Relaxed surfaces of Ba2Nb2O5N (Cmcm)

Miller indices refer to the conventional cell with roughly a = 5.8 Å, b = 10.1 Å, c = 19.2 Å. A slab's termination, or an adsorbate's site, needn't be the most stable one. Unless it was free, the lattice is the bulk crystal's, which may come from another functional.

A (110) slab with Ba4O8 beyond the crystal's formula (Ba24N10Nb20O58), relaxed in r2SCAN:
112
Lattice="5.8704 0 0 0 19.2639 0 0 0 29.4167" pbc="T T F"
O 0.024 4.816 8.143
Ba 2.973 4.816 8.197
O 5.793 11.937 8.165
Ba 2.902 12.29 8.161
Ba 2.902 16.606 8.161
O 5.793 16.959 8.165
O 1.474 2.426 8.889
O 4.462 2.42 8.916
O 1.474 7.206 8.889
O 4.462 7.212 8.916
O 4.454 14.448 8.944
O 1.316 14.448 8.953
Ba 5.867 0.109 9.446
Ba 5.867 9.523 9.446
Nb 0.039 3.368 9.543
Nb 0.039 6.264 9.543
N 2.918 10.044 9.522
N 2.918 18.852 9.522
Nb 5.822 13.03 9.686
Nb 5.822 15.866 9.686
O 1.394 4.816 10.411
O 4.572 4.816 10.434
O 1.39 12.121 10.609
O 4.344 12.169 10.622
O 4.344 16.727 10.622
O 1.39 16.775 10.609
Ba 2.961 2.538 11.163
Ba 2.961 7.094 11.163
Nb 2.947 10.689 11.192
O 5.822 14.448 11.239
Nb 2.947 18.207 11.192
O 0.07 2.41 11.365
O 0.07 7.222 11.365
Ba 2.87 14.448 11.491
O 1.465 -0.001 12.119
O 1.465 9.633 12.119
N 4.44 9.639 12.095
N 4.44 19.256 12.095
Ba 0.063 4.816 12.841
Nb 5.814 0.972 12.949
Nb 5.814 8.66 12.949
O 3.008 4.816 13.127
O 2.851 12.102 13.137
Ba 5.822 12.257 13.085
Ba 5.822 16.639 13.085
O 2.851 16.793 13.137
O 1.565 2.396 13.825
O 4.45 2.376 13.795
O 1.565 7.236 13.825
O 4.45 7.256 13.795
O 4.192 14.448 14.029
O 1.545 14.448 14.05
Nb 2.998 3.383 14.603
Nb 2.998 6.249 14.603
N 0.007 0 14.708
Ba 2.942 0 14.708
N 0.007 9.632 14.708
Ba 2.942 9.632 14.708
Nb 2.885 13.015 14.813
Nb 2.885 15.881 14.813
O 1.692 4.816 15.388
O 4.339 4.816 15.366
O 1.434 12.008 15.622
O 4.319 12.028 15.592
O 1.434 16.888 15.622
O 4.319 16.868 15.592
O 3.033 2.47 16.28
Ba 0.062 2.625 16.332
Ba 0.062 7.007 16.332
O 3.033 7.161 16.28
O 2.876 14.448 16.289
Nb 0.07 10.604 16.468
Nb 0.07 18.292 16.468
Ba 5.821 14.448 16.575
N 1.444 0.007 17.322
O 4.418 0.001 17.298
N 1.444 9.624 17.322
O 4.418 9.631 17.298
Ba 3.013 4.816 17.926
O 5.814 12.042 18.052
O 5.814 16.854 18.052
Nb 2.937 1.057 18.225
O 0.062 4.816 18.177
Nb 2.937 8.575 18.225
Ba 2.923 12.17 18.254
Ba 2.923 16.726 18.254
O 1.54 2.537 18.795
O 4.493 2.489 18.808
O 1.54 7.095 18.795
O 4.493 7.143 18.808
O 1.312 14.448 18.983
O 4.489 14.448 19.006
Nb 0.062 3.398 19.73
Nb 0.062 6.234 19.73
N 2.966 0.412 19.895
N 2.966 9.22 19.895
Nb 5.845 13 19.874
Nb 5.845 15.896 19.874
Ba 0.017 9.741 19.97
Ba 0.017 19.155 19.97
O 1.43 4.816 20.473
O 4.568 4.816 20.463
O 1.422 12.052 20.501
O 4.41 12.058 20.528
O 1.422 16.844 20.501
O 4.41 16.838 20.528
Ba 2.911 14.448 21.22
O 0.091 2.305 21.251
Ba 2.982 2.658 21.256
Ba 2.982 6.974 21.256
O 0.091 7.327 21.251
O 5.86 14.448 21.273

A (110) slab with Ba4Nb2O10 beyond the crystal's formula (Ba24N10Nb22O60), relaxed in r2SCAN:
116
Lattice="5.8704 0 0 0 19.2639 0 0 0 31.0635" pbc="T T F"
O 2.96 9.711 7.571
Ba 2.936 12.055 8.805
Ba 2.967 4.571 8.892
O 0.006 4.845 8.876
O 5.812 11.921 8.926
Nb 2.948 8.546 8.957
Ba 2.915 16.585 8.972
O 5.826 16.976 9.004
O 1.442 7.389 9.381
O 4.439 7.372 9.404
O 1.477 2.501 9.692
O 4.439 2.493 9.715
O 4.478 14.451 9.75
O 1.336 14.447 9.756
Ba 0.01 0.08 10.321
Nb 0.026 3.418 10.343
Nb 0.023 6.275 10.312
N 2.928 18.872 10.334
N 2.94 9.715 10.403
Nb 5.853 13.025 10.416
Nb 5.839 15.854 10.507
Ba 0.021 9.68 10.598
O 1.4 5.014 11.089
O 4.537 5.008 11.117
O 1.414 12.058 11.336
O 4.376 12.064 11.342
O 1.412 16.766 11.447
O 4.375 16.739 11.452
Ba 2.948 2.451 12.039
O 0.038 7.312 11.976
O 5.833 14.409 12.044
Nb 2.962 18.217 12.007
O 0.055 2.575 12.143
Ba 2.964 7.05 12.189
Nb 2.999 10.725 12.225
Ba 2.901 14.42 12.217
N 4.445 0.048 12.895
O 1.462 0.054 12.901
O 1.494 9.656 13.001
N 4.403 9.674 12.998
Ba 0.043 4.813 13.744
Nb 5.817 1.003 13.818
O 2.981 4.826 13.914
Nb 5.851 8.596 13.874
O 2.908 12.03 13.895
Ba 5.851 12.228 13.868
Ba 5.844 16.643 13.869
O 2.877 16.832 13.971
O 1.536 2.409 14.613
O 4.429 2.387 14.608
O 1.523 7.231 14.64
O 4.431 7.24 14.643
O 4.244 14.459 14.836
O 1.562 14.449 14.85
Nb 2.972 3.394 15.449
N 0.007 0 15.532
Ba 2.942 0 15.532
Nb 2.976 6.211 15.471
N 0.007 9.632 15.532
Ba 2.942 9.632 15.532
Nb 2.908 13.053 15.592
Nb 2.912 15.87 15.615
O 1.64 4.805 16.228
O 4.321 4.815 16.213
O 1.452 12.024 16.42
O 4.361 12.033 16.423
O 1.455 16.877 16.456
O 4.348 16.855 16.45
O 3.007 2.432 17.092
O 2.903 14.438 17.149
Ba 0.039 2.621 17.194
Ba 0.033 7.036 17.196
O 2.976 7.234 17.168
Nb 0.033 10.668 17.19
Nb 0.067 18.261 17.245
Ba 5.841 14.451 17.319
N 1.481 9.59 18.065
O 4.389 9.608 18.063
N 1.439 19.216 18.169
O 4.422 19.21 18.163
Ba 2.983 4.844 18.846
Nb 2.885 8.539 18.839
Ba 2.92 12.214 18.874
O 5.829 16.688 18.921
O 0.051 4.855 19.019
Ba 2.936 16.813 19.024
Nb 2.922 1.046 19.056
O 5.846 11.952 19.088
O 1.509 2.525 19.612
O 4.472 2.498 19.616
O 1.508 7.2 19.721
O 4.47 7.206 19.727
O 1.347 14.256 19.947
O 4.484 14.25 19.975
Ba 5.863 9.584 20.466
Nb 0.045 3.41 20.557
Nb 0.031 6.238 20.648
N 2.955 0.392 20.73
N 2.944 9.549 20.661
Nb 5.858 15.846 20.721
Ba 0.004 19.184 20.743
Nb 5.861 12.988 20.752
O 1.406 4.812 21.314
O 4.548 4.817 21.307
O 1.445 16.771 21.348
O 4.406 16.763 21.372
O 1.445 11.891 21.66
O 4.442 11.875 21.683
O 0.058 2.288 22.059
Ba 2.969 2.679 22.092
O 0.072 7.343 22.137
Nb 2.936 10.718 22.106
O 0.007 14.419 22.187
Ba 2.917 14.693 22.171
Ba 2.947 7.209 22.259
O 2.924 9.553 23.492

A (110) slab with Ba6O10 beyond the crystal's formula (Ba26N10Nb20O60), relaxed in r2SCAN:
116
Lattice="5.8704 0 0 0 19.2639 0 0 0 33.0342" pbc="T T F"
O 2.494 14.448 8.206
Ba 0.117 14.448 8.341
Ba 2.924 12.459 9.804
Ba 2.924 16.437 9.804
O 0.018 4.816 9.935
O 5.868 12.133 9.88
O 5.868 16.762 9.88
Ba 2.968 4.816 9.989
O 1.47 2.426 10.676
O 4.465 2.409 10.705
O 1.47 7.206 10.676
O 4.465 7.223 10.705
O 4.523 14.448 10.734
O 1.32 14.448 10.879
Ba 0 0.106 11.21
Ba 0 9.525 11.21
Nb 0.036 3.368 11.335
Nb 0.036 6.264 11.335
N 2.901 10.009 11.324
N 2.901 18.887 11.324
Nb 5.833 13.014 11.578
Nb 5.833 15.882 11.578
O 1.393 4.816 12.2
O 4.569 4.816 12.222
O 4.34 12.152 12.411
O 4.34 16.744 12.411
O 1.365 12.083 12.464
O 1.365 16.813 12.464
Ba 2.958 2.526 12.95
Ba 2.958 7.106 12.95
Nb 2.941 10.674 12.97
Nb 2.941 18.222 12.97
O 5.777 14.448 13.074
O 0.07 2.407 13.152
O 0.07 7.225 13.152
Ba 2.877 14.448 13.341
O 1.477 0.015 13.932
O 1.477 9.617 13.932
N 4.455 9.642 13.885
N 4.455 19.253 13.885
Ba 0.064 4.816 14.63
Nb 5.817 0.969 14.742
Nb 5.817 8.663 14.742
O 3.015 4.816 14.921
O 2.862 12.112 14.962
Ba 5.817 12.22 14.954
Ba 5.817 16.676 14.954
O 2.862 16.784 14.962
O 1.561 2.401 15.618
O 4.452 2.374 15.592
O 1.561 7.231 15.618
O 4.452 7.258 15.592
O 1.546 14.448 15.863
O 4.197 14.448 15.859
Nb 2.998 3.384 16.394
Nb 2.998 6.248 16.394
N 0.007 0 16.517
Ba 2.942 0 16.517
N 0.007 9.632 16.517
Ba 2.942 9.632 16.517
Nb 2.886 13.016 16.64
Nb 2.886 15.88 16.64
O 1.686 4.816 17.175
O 4.338 4.816 17.171
O 1.432 12.006 17.442
O 4.323 12.033 17.416
O 1.432 16.89 17.442
O 4.323 16.863 17.416
O 3.021 2.48 18.072
Ba 0.067 2.588 18.08
Ba 0.067 7.044 18.08
O 3.021 7.152 18.072
O 2.869 14.448 18.114
Nb 0.067 10.601 18.292
Nb 0.067 18.295 18.292
Ba 5.819 14.448 18.405
N 1.429 0.01 19.149
N 1.429 9.621 19.149
O 4.407 9.647 19.102
O 4.407 19.249 19.102
Ba 3.007 4.816 19.693
O 5.814 12.039 19.882
O 5.814 16.857 19.882
O 0.107 4.816 19.96
Nb 2.942 1.042 20.064
Nb 2.942 8.59 20.064
Ba 2.926 12.158 20.084
Ba 2.926 16.738 20.084
O 1.544 2.52 20.623
O 4.518 2.451 20.57
O 1.544 7.112 20.623
O 4.518 7.181 20.57
O 1.315 14.448 20.813
O 4.491 14.448 20.834
Nb 0.051 3.382 21.456
Nb 0.051 6.25 21.456
N 2.983 0.377 21.711
N 2.983 9.255 21.711
Nb 5.848 13 21.699
Nb 5.848 15.896 21.699
Ba 0.013 9.738 21.825
Ba 0.013 19.157 21.825
O 4.564 4.816 22.155
O 1.361 4.816 22.301
O 1.418 12.041 22.329
O 1.418 16.855 22.329
O 4.414 12.058 22.358
O 4.414 16.838 22.358
Ba 2.916 14.448 23.045
O 5.865 14.448 23.1
O 0.016 2.501 23.155
Ba 2.96 2.827 23.23
Ba 2.96 6.805 23.23
O 0.016 7.13 23.155
Ba 5.767 4.816 24.693
O 3.39 4.816 24.828
